Relaxed point defects in WO3 (P21/c)

Each is one defect in a periodic cell, named by the atoms that it adds and removes. Nearby atoms may have rearranged, and its site needn't be the most stable one. Unless it was free, the lattice is the bulk crystal's, which may come from another functional.

One interstitial O atom (O49W16, charge -2), loosely relaxed in r2SCAN:
65
Lattice="0 -10.3865 0 10.57 0 0.0106 5.0921 -5.1933 7.7446" pbc="T T T"
O 9.515 -1.477 0.027
O 9.182 -6.816 0.084
O 4.171 -6.745 0.057
O 3.939 -1.617 0.065
O 1.249 -7.204 0.388
W 1.263 -8.599 1.383
O 7.739 -10.57 1.635
O 5.042 -10.19 1.73
W 6.565 -9.197 1.678
O 2.472 -5.364 1.68
O 7.67 -5.332 1.734
W 1.286 -4.009 1.678
W 6.588 -3.688 1.715
O 2.433 -10.499 1.786
O 10.332 -5.025 1.751
O 10.325 -10.067 1.86
O 5.063 -4.97 1.883
O 2.918 -8.024 2.04
O 8.112 -2.707 1.968
W 3.722 -11.617 2.214
W 9.412 -11.57 2.179
O 7.982 -7.974 2.229
W 4.076 -6.486 2.198
O 2.746 -2.796 2.205
O 10.769 -2.397 2.235
O 5.427 -2.348 2.151
O 5.497 -7.608 2.291
W 9.05 -6.477 2.251
O 10.539 -7.622 2.411
O 11.933 -9.293 3.846
O 6.631 -4.041 3.841
O 9.094 -11.421 3.924
O 6.545 -9.503 3.863
O 3.698 -6.272 3.907
O 11.818 -4.277 3.866
O 3.841 -11.369 3.967
O 9.084 -6.11 3.965
W 11.742 -9.01 5.537
O 4.877 -8.103 5.537
O 10.172 -8.027 5.513
O 10.186 -13.26 5.558
O 4.907 -13.238 5.64
O 12.859 -12.803 5.578
W 6.441 -9.036 5.557
O 7.573 -7.626 5.588
O 5.383 -5.541 5.629
W 6.448 -3.847 5.601
W 11.74 -3.844 5.569
O 12.861 -7.576 5.748
O 7.591 -12.823 5.783
O 10.67 -10.63 5.917
W 14.43 -6.422 6.03
O 8.041 -5.032 5.979
W 9.143 -11.623 6.068
W 14.399 -11.621 6.113
O 5.353 -10.637 6.08
O 7.979 -10.231 6.099
O 13.244 -10.208 6.095
W 9.149 -6.439 6.089
O 10.699 -5.463 6.094
O 13.302 -4.986 6.099
O 6.258 -14.733 7.535
O 11.656 -13.952 7.71
O 6.374 -8.795 7.706
O 11.552 -8.809 7.702

One interstitial O atom (O49W16), loosely relaxed in r2SCAN:
65
Lattice="0 -10.3865 0 10.57 0 0.0106 5.0921 -5.1933 7.7446" pbc="T T T"
O 3.953 -6.843 0.031
O 9.268 -1.618 0.049
O 9.19 -6.774 0.098
O 3.942 -1.605 0.053
O 1.023 -7.785 0.417
O 10.366 -10.114 1.635
O 5.017 -4.974 1.599
W 6.472 -3.904 1.628
O 7.767 -10.515 1.671
O 5.058 -10.183 1.689
W 6.546 -9.157 1.654
O 2.442 -5.374 1.689
O 7.704 -5.277 1.707
O 10.334 -4.998 1.713
W 1.268 -3.974 1.661
O 2.451 -10.55 1.821
W 1.209 -9.049 1.823
O 5.463 -2.359 2.128
W 9.216 -11.77 2.198
W 3.851 -11.712 2.227
O 8.012 -7.927 2.227
O 5.472 -7.555 2.159
W 3.947 -6.553 2.226
O 2.79 -2.804 2.212
O 8.063 -2.743 2.22
O 10.769 -2.36 2.157
O 2.815 -7.958 2.331
W 9.148 -6.511 2.277
O 10.642 -7.554 2.501
O 6.486 -9.43 3.827
O 11.773 -9.424 3.82
O 6.425 -4.227 3.776
O 11.785 -4.231 3.835
O 9.22 -11.301 3.891
O 3.953 -6.09 3.921
O 3.932 -11.398 3.955
O 9.062 -6.055 3.966
O 7.632 -12.802 5.441
O 10.215 -13.192 5.549
W 6.45 -9.019 5.533
O 10.207 -7.994 5.549
O 12.898 -7.604 5.512
W 6.494 -3.816 5.474
W 11.744 -3.818 5.541
O 12.91 -12.814 5.553
W 11.754 -8.983 5.562
O 4.912 -8.003 5.555
O 7.608 -7.629 5.554
O 4.959 -13.221 5.694
O 7.93 -10.244 6.04
O 13.224 -10.222 6.039
O 7.938 -5.041 6.001
W 9.141 -11.608 6.076
W 14.411 -11.617 6.126
O 5.335 -10.584 6.096
O 10.629 -10.574 6.082
W 9.128 -6.419 6.086
W 14.455 -6.397 6.087
O 5.374 -5.385 6.088
O 10.629 -5.396 6.073
O 13.238 -5.038 6.052
O 6.887 -14.091 7.649
O 11.697 -13.946 7.685
O 6.413 -8.77 7.694
O 11.705 -8.709 7.65

One interstitial O atom (O49W16, charge +2), loosely relaxed in r2SCAN:
65
Lattice="0 -10.3865 0 10.57 0 0.0106 5.0921 -5.1933 7.7446" pbc="T T T"
O 4.028 -1.637 0.032
O 9.328 -6.804 0.079
O 3.908 -6.667 0.095
O 9.226 -1.489 0.068
O 2.33 -10.74 1.617
O 4.956 -10.168 1.694
W 1.288 -9.267 1.659
W 6.479 -9.213 1.678
O 7.556 -5.456 1.698
O 10.175 -4.865 1.667
W 6.388 -3.916 1.695
W 11.657 -3.856 1.696
O 7.633 -10.648 1.789
O 10.257 -10.083 1.789
O 4.887 -4.936 1.764
O 2.085 -5.7 1.945
O 10.808 -2.267 2.006
O 2.956 -8.187 2.073
O 8.16 -8.064 2.132
O 5.582 -7.527 2.099
W 8.994 -6.486 2.13
O 2.86 -2.953 2.133
O 8.114 -2.869 2.109
W 3.858 -11.834 2.17
W 9.107 -11.758 2.18
O 10.991 -7.339 2.177
W 3.979 -6.696 2.178
O 5.51 -2.326 2.197
O 11.814 -6.486 2.922
O 11.859 -9.373 3.797
O 6.437 -9.34 3.793
O 6.514 -4.203 3.81
O 11.686 -4.034 3.797
O 9.183 -11.501 3.909
O 3.792 -11.419 3.867
O 3.92 -6.354 3.9
O 9.117 -6.183 3.851
W 6.46 -9.007 5.528
W 11.735 -9.011 5.524
O 10.19 -8.037 5.516
W 6.447 -3.81 5.53
W 11.731 -3.801 5.547
O 4.891 -13.229 5.554
O 7.576 -12.795 5.599
O 12.853 -12.782 5.624
O 7.578 -7.595 5.557
O 12.866 -7.62 5.639
O 10.159 -13.237 5.724
O 4.902 -8.049 5.696
O 7.972 -10.214 5.925
O 13.245 -5.022 5.909
O 5.367 -10.634 5.982
O 10.648 -10.623 6.009
O 5.362 -5.421 6.007
O 10.659 -5.439 5.98
O 7.967 -5.03 6.043
W 9.133 -11.61 6.085
W 14.423 -11.611 6.093
O 13.248 -10.226 6.073
W 9.139 -6.417 6.06
W 14.423 -6.414 6.075
O 11.715 -14.082 7.706
O 6.373 -14.027 7.704
O 6.511 -8.928 7.713
O 11.579 -8.815 7.722

One interstitial O atom (O49W16, charge -1, atomic moments summing to 1 μB), loosely relaxed in r2SCAN:
65
Lattice="0 -10.3865 0 10.57 0 0.0106 5.0921 -5.1933 7.7446" pbc="T T T"
O 3.958 -6.859 0.038
O 9.215 -6.787 0.111
O 3.968 -1.616 0.064
O 9.275 -1.631 0.055
O 1.013 -7.782 0.422
O 10.358 -10.104 1.633
O 5.014 -4.961 1.591
W 6.478 -3.896 1.637
O 7.757 -10.514 1.653
O 5.049 -10.17 1.697
W 6.548 -9.147 1.662
O 2.434 -5.375 1.666
O 7.703 -5.277 1.685
O 10.326 -4.989 1.724
W 1.27 -3.967 1.667
O 2.441 -10.546 1.797
W 1.212 -9.046 1.834
W 9.218 -11.757 2.19
W 3.855 -11.702 2.219
O 8.011 -7.92 2.217
O 5.469 -7.542 2.176
W 3.946 -6.54 2.213
O 2.786 -2.8 2.194
O 8.062 -2.736 2.224
O 5.457 -2.356 2.159
O 10.765 -2.352 2.172
O 2.81 -7.951 2.328
W 9.154 -6.503 2.274
O 10.637 -7.553 2.526
O 6.503 -9.439 3.813
O 11.78 -9.447 3.817
O 6.444 -4.253 3.768
O 11.802 -4.239 3.822
O 3.894 -11.376 3.943
O 9.211 -11.277 3.876
O 3.93 -6.069 3.9
O 9.03 -6.038 3.954
O 10.28 -13.127 5.541
O 7.666 -12.822 5.457
W 6.444 -9.092 5.536
O 4.977 -7.946 5.543
O 10.27 -7.939 5.543
O 12.939 -7.622 5.518
W 6.495 -3.892 5.482
W 11.738 -3.891 5.545
O 12.94 -12.829 5.582
W 11.759 -9.057 5.573
O 7.637 -7.643 5.575
O 5.019 -13.163 5.686
O 10.596 -5.354 6.04
O 7.935 -5.041 6.022
W 9.108 -11.668 6.069
W 14.379 -11.685 6.126
O 5.303 -10.548 6.058
O 10.596 -10.529 6.07
O 7.928 -10.24 6.051
O 13.218 -10.22 6.071
W 9.095 -6.491 6.082
W 14.415 -6.457 6.079
O 5.337 -5.351 6.062
O 13.228 -5.036 6.067
O 6.879 -14.061 7.668
O 11.684 -13.934 7.699
O 6.402 -8.762 7.703
O 11.704 -8.677 7.67

One interstitial O atom (O49W16, charge +1, atomic moments summing to 0.9 μB), loosely relaxed in r2SCAN:
65
Lattice="0 -10.3865 0 10.57 0 0.0106 5.0921 -5.1933 7.7446" pbc="T T T"
O 3.911 -6.858 0.041
O 3.976 -1.598 0.047
O 9.258 -1.588 0.042
O 9.325 -6.863 0.087
O 1.267 -7.778 0.468
O 7.723 -5.319 1.564
O 5.038 -4.957 1.569
W 6.542 -3.978 1.608
O 7.741 -10.519 1.696
O 5.039 -10.169 1.688
O 10.334 -10.095 1.713
W 6.533 -9.142 1.651
O 2.448 -5.35 1.703
O 10.335 -5.007 1.701
W 1.249 -3.954 1.655
O 2.453 -10.501 1.754
W 11.835 -9.185 2.049
O 5.47 -7.532 2.133
O 10.757 -2.35 2.133
W 3.962 -11.773 2.231
W 9.194 -11.76 2.203
O 8.031 -7.924 2.205
W 3.934 -6.538 2.223
O 2.789 -2.762 2.184
O 8.07 -2.767 2.211
O 5.492 -2.364 2.197
W 9.212 -6.561 2.284
O 2.822 -7.956 2.393
O 10.676 -7.567 2.566
O 6.487 -4.295 3.691
O 6.484 -9.398 3.817
O 11.78 -4.194 3.821
O 3.886 -11.353 3.936
O 9.216 -11.329 3.908
O 11.8 -9.539 3.894
O 3.976 -6.064 3.909
O 9.012 -6.028 3.94
W 6.451 -3.826 5.381
O 4.946 -13.21 5.535
O 7.602 -12.834 5.47
W 6.455 -9.006 5.526
O 10.219 -7.97 5.51
O 12.911 -7.616 5.485
W 11.744 -3.805 5.531
O 10.208 -13.176 5.564
O 12.908 -12.805 5.569
O 4.917 -7.993 5.564
O 7.612 -7.614 5.557
W 11.728 -8.946 5.656
O 7.917 -10.256 6.025
O 10.612 -5.378 6.041
O 13.224 -5.044 6.029
W 9.137 -11.612 6.087
W 14.402 -11.598 6.128
O 5.331 -10.585 6.06
O 10.604 -10.55 6.145
O 13.215 -10.231 6.144
W 9.093 -6.37 6.084
W 14.45 -6.395 6.075
O 5.374 -5.369 6.058
O 7.916 -4.999 6.076
O 6.477 -14.127 7.625
O 11.706 -8.628 7.639
O 11.695 -13.956 7.683
O 6.411 -8.777 7.686

One interstitial O atom (O49W16, charge +2), loosely relaxed in HSE06:
65
Lattice="0 -10.3865 0 10.57 0 0.0106 5.0921 -5.1933 7.7446" pbc="T T T"
O 4.021 -1.588 0.036
O 9.333 -6.761 0.083
O 3.904 -6.612 0.09
O 9.209 -1.418 0.062
O 2.356 -10.708 1.674
O 4.979 -10.178 1.731
W 1.281 -9.253 1.668
W 6.482 -9.218 1.674
O 7.576 -5.434 1.749
O 10.181 -4.866 1.702
W 6.387 -3.922 1.692
W 11.65 -3.852 1.69
O 10.277 -10.083 1.822
O 4.896 -4.943 1.783
O 7.656 -10.627 1.859
O 10.8 -2.264 1.943
O 2.946 -8.154 2.036
O 5.585 -7.53 2.043
O 2.063 -5.705 1.995
O 8.151 -8.047 2.098
O 11.002 -7.32 2.143
W 9.004 -6.488 2.137
O 2.845 -2.945 2.106
O 8.104 -2.855 2.078
O 5.501 -2.333 2.141
W 3.852 -11.838 2.172
W 9.105 -11.764 2.184
W 3.989 -6.697 2.171
O 11.82 -6.478 2.906
O 6.424 -9.274 3.799
O 11.857 -9.322 3.798
O 6.51 -4.144 3.81
O 11.667 -3.993 3.794
O 9.211 -11.565 3.905
O 3.803 -11.482 3.871
O 3.938 -6.401 3.886
O 9.123 -6.246 3.856
W 6.453 -9.003 5.526
W 11.739 -9.009 5.523
W 6.449 -3.81 5.531
W 11.727 -3.803 5.535
O 4.913 -13.208 5.592
O 7.605 -12.832 5.639
O 10.212 -8.02 5.56
O 7.607 -7.634 5.603
O 12.882 -12.824 5.657
O 4.923 -8.021 5.737
O 12.893 -7.653 5.671
O 10.186 -13.213 5.759
O 13.208 -5.06 5.848
O 7.935 -10.255 5.88
O 5.333 -10.607 5.955
O 10.619 -10.598 5.975
O 13.214 -10.267 6.038
O 5.332 -5.397 5.968
O 10.624 -5.412 5.954
O 7.933 -5.068 6.006
W 9.128 -11.603 6.088
W 14.423 -11.615 6.096
W 9.136 -6.42 6.064
W 14.415 -6.406 6.073
O 11.735 -14.156 7.706
O 6.36 -14.071 7.71
O 6.501 -8.981 7.715
O 11.595 -8.876 7.721

One interstitial O atom (O49W16, charge +1, atomic moments summing to 0.9 μB), loosely relaxed in HSE06:
65
Lattice="0 -10.3865 0 10.57 0 0.0106 5.0921 -5.1933 7.7446" pbc="T T T"
O 3.908 -6.807 0.041
O 3.97 -1.537 0.046
O 9.262 -1.524 0.043
O 9.325 -6.813 0.084
O 1.257 -7.818 0.45
O 7.743 -5.295 1.615
O 5.059 -4.98 1.597
W 6.536 -3.976 1.62
O 7.762 -10.497 1.741
O 5.061 -10.188 1.721
O 10.347 -10.116 1.743
W 6.535 -9.143 1.653
O 2.473 -5.32 1.747
O 10.355 -5.025 1.737
W 1.248 -3.957 1.656
O 2.476 -10.474 1.793
W 11.826 -9.181 2.053
O 5.453 -7.554 2.098
O 2.765 -2.731 2.139
O 5.473 -2.383 2.143
O 10.738 -2.367 2.093
W 3.956 -11.77 2.225
W 9.189 -11.765 2.202
O 8.013 -7.903 2.163
W 3.933 -6.543 2.224
O 8.049 -2.747 2.175
W 9.204 -6.555 2.276
O 2.802 -7.93 2.369
O 10.656 -7.583 2.526
O 6.481 -4.236 3.693
O 6.476 -9.339 3.819
O 11.772 -4.133 3.82
O 3.894 -11.41 3.932
O 9.224 -11.387 3.908
O 11.797 -9.485 3.893
O 3.991 -6.112 3.914
O 9.01 -6.078 3.942
W 6.456 -3.816 5.385
O 7.629 -12.856 5.499
W 6.457 -9.01 5.53
O 12.931 -7.641 5.528
W 11.748 -3.803 5.533
O 4.968 -13.188 5.573
O 10.232 -13.157 5.608
O 12.935 -12.835 5.607
O 4.937 -7.971 5.604
O 10.242 -7.95 5.55
O 7.64 -7.646 5.599
W 11.735 -8.946 5.675
O 5.311 -10.561 6.028
O 7.894 -10.28 5.982
O 10.586 -5.358 6.003
O 5.356 -5.346 6.023
O 13.2 -5.073 5.981
O 7.885 -5.026 6.024
W 9.135 -11.609 6.087
W 14.41 -11.602 6.125
O 10.584 -10.532 6.114
O 13.195 -10.26 6.097
W 9.091 -6.369 6.082
W 14.457 -6.386 6.075
O 6.473 -14.18 7.627
O 11.712 -8.685 7.643
O 11.698 -14.016 7.683
O 6.411 -8.831 7.687

One interstitial O atom (O49W16), loosely relaxed in HSE06:
65
Lattice="0 -10.3865 0 10.57 0 0.0106 5.0921 -5.1933 7.7446" pbc="T T T"
O 3.942 -6.808 0.033
O 9.26 -1.575 0.049
O 9.21 -6.738 0.098
O 3.923 -1.543 0.054
O 1.022 -7.82 0.39
O 10.395 -10.138 1.627
O 5.042 -4.99 1.618
W 6.473 -3.899 1.626
O 7.806 -10.475 1.72
O 5.088 -10.205 1.721
W 6.548 -9.157 1.658
O 2.465 -5.351 1.732
O 7.729 -5.246 1.748
O 10.353 -5.014 1.738
W 1.266 -3.979 1.662
W 1.209 -9.048 1.817
O 2.474 -10.506 1.856
O 5.456 -7.572 2.124
O 5.447 -2.366 2.082
O 10.756 -2.378 2.117
W 9.222 -11.768 2.192
W 3.848 -11.711 2.223
O 7.987 -7.887 2.2
W 3.948 -6.557 2.224
O 2.769 -2.774 2.18
O 8.043 -2.712 2.195
O 2.804 -7.944 2.32
W 9.143 -6.507 2.282
O 10.624 -7.575 2.48
O 6.478 -9.38 3.831
O 11.749 -9.387 3.827
O 6.401 -4.174 3.775
O 11.775 -4.183 3.836
O 3.94 -11.451 3.948
O 9.253 -11.348 3.89
O 3.978 -6.132 3.922
O 9.069 -6.09 3.972
O 7.651 -12.826 5.452
W 6.456 -9.016 5.538
O 12.923 -7.635 5.533
W 6.49 -3.813 5.471
W 11.747 -3.817 5.544
O 10.232 -13.176 5.594
O 12.935 -12.849 5.592
W 11.754 -8.987 5.562
O 4.932 -7.987 5.598
O 10.225 -7.972 5.586
O 7.629 -7.657 5.59
O 4.973 -13.198 5.702
O 7.905 -10.276 6.002
O 13.193 -10.262 5.996
O 7.904 -5.07 5.959
O 13.206 -5.073 6.013
W 9.14 -11.61 6.077
W 14.414 -11.618 6.129
O 5.309 -10.564 6.062
O 10.602 -10.553 6.071
W 9.127 -6.412 6.087
W 14.451 -6.399 6.084
O 5.342 -5.355 6.071
O 10.604 -5.37 6.058
O 11.722 -8.751 7.65
O 6.872 -14.138 7.656
O 11.703 -13.996 7.692
O 6.423 -8.823 7.697

One interstitial O atom (O49W16, charge -1, atomic moments summing to 1 μB), loosely relaxed in HSE06:
65
Lattice="0 -10.3865 0 10.57 0 0.0106 5.0921 -5.1933 7.7446" pbc="T T T"
O 3.955 -6.816 0.04
O 9.221 -6.741 0.113
O 3.947 -1.551 0.065
O 9.272 -1.582 0.056
O 1.02 -7.815 0.401
O 10.387 -10.127 1.634
O 5.034 -4.978 1.613
W 6.473 -3.894 1.636
O 7.795 -10.479 1.701
O 5.077 -10.192 1.728
W 6.544 -9.148 1.666
O 2.454 -5.355 1.713
O 7.721 -5.251 1.732
O 10.341 -5 1.745
W 1.264 -3.97 1.668
O 2.466 -10.516 1.842
W 1.208 -9.045 1.831
O 5.458 -7.558 2.139
O 5.45 -2.36 2.104
O 10.756 -2.367 2.131
W 9.217 -11.76 2.186
W 3.848 -11.706 2.221
O 7.993 -7.89 2.191
W 3.945 -6.547 2.216
O 2.774 -2.78 2.165
O 8.047 -2.715 2.197
O 2.806 -7.941 2.314
W 9.146 -6.501 2.278
O 10.625 -7.562 2.493
O 6.492 -9.39 3.816
O 11.76 -9.395 3.82
O 6.415 -4.187 3.766
O 11.786 -4.187 3.822
O 3.908 -11.443 3.942
O 9.231 -11.326 3.875
O 3.951 -6.11 3.903
O 9.042 -6.083 3.961
O 7.694 -12.85 5.477
W 6.447 -9.102 5.538
O 12.973 -7.656 5.547
W 6.495 -3.889 5.479
W 11.737 -3.902 5.547
O 10.31 -13.092 5.583
O 12.97 -12.869 5.622
W 11.766 -9.062 5.574
O 5.012 -7.906 5.585
O 10.3 -7.899 5.586
O 7.669 -7.682 5.612
O 5.045 -13.124 5.715
O 5.261 -10.512 6.024
O 10.558 -10.491 6.046
O 7.892 -10.276 6.009
O 13.18 -10.261 6.017
O 5.295 -5.303 6.043
O 10.552 -5.314 6.016
O 7.892 -5.074 5.966
O 13.188 -5.074 6.021
W 9.113 -11.675 6.07
W 14.381 -11.701 6.128
W 9.089 -6.497 6.081
W 14.422 -6.461 6.078
O 6.872 -14.113 7.673
O 11.684 -13.988 7.703
O 6.406 -8.817 7.704
O 11.717 -8.733 7.667

One interstitial O atom (O49W16, charge -2), loosely relaxed in HSE06:
65
Lattice="0 -10.3865 0 10.57 0 0.0106 5.0921 -5.1933 7.7446" pbc="T T T"
O 9.504 -1.43 0.027
O 9.179 -6.768 0.083
O 4.165 -6.685 0.056
O 3.937 -1.564 0.064
O 1.241 -7.199 0.362
W 1.269 -8.58 1.359
O 7.76 -10.551 1.678
O 5.062 -10.221 1.75
W 6.562 -9.206 1.678
O 2.489 -5.351 1.721
W 1.282 -4.019 1.676
W 6.587 -3.679 1.726
O 2.442 -10.476 1.806
O 7.691 -5.309 1.787
O 10.348 -5.046 1.772
O 10.367 -10.104 1.877
O 5.092 -4.997 1.937
O 8.091 -2.684 1.944
O 2.911 -8.006 2.013
O 5.397 -2.368 2.12
W 3.709 -11.614 2.206
W 9.421 -11.571 2.178
O 7.955 -7.952 2.197
O 5.473 -7.636 2.244
W 4.08 -6.486 2.206
O 2.722 -2.774 2.162
O 10.747 -2.426 2.187
W 9.042 -6.48 2.251
O 10.518 -7.644 2.367
O 6.621 -3.997 3.849
O 9.118 -11.466 3.919
O 6.53 -9.45 3.86
O 11.93 -9.23 3.864
O 3.714 -6.33 3.914
O 11.803 -4.23 3.861
O 3.837 -11.416 3.957
O 9.095 -6.163 3.966
W 11.745 -9.003 5.548
O 10.206 -13.239 5.592
O 12.878 -12.826 5.606
W 6.443 -9.034 5.558
O 4.899 -8.078 5.578
O 10.189 -8.012 5.563
O 7.593 -7.65 5.619
O 5.361 -5.508 5.624
W 6.45 -3.835 5.601
W 11.739 -3.841 5.566
O 4.921 -13.22 5.669
O 7.625 -12.852 5.804
O 12.889 -7.606 5.805
O 10.65 -10.609 5.891
O 8.017 -5.06 5.942
O 5.333 -10.619 6.047
W 14.43 -6.417 6.035
W 9.148 -11.617 6.07
W 14.398 -11.618 6.112
O 7.955 -10.258 6.052
O 13.225 -10.236 6.058
W 9.148 -6.435 6.089
O 10.679 -5.442 6.063
O 13.274 -5.012 6.058
O 6.279 -14.729 7.528
O 11.661 -14.006 7.71
O 6.381 -8.851 7.703
O 11.553 -8.87 7.724
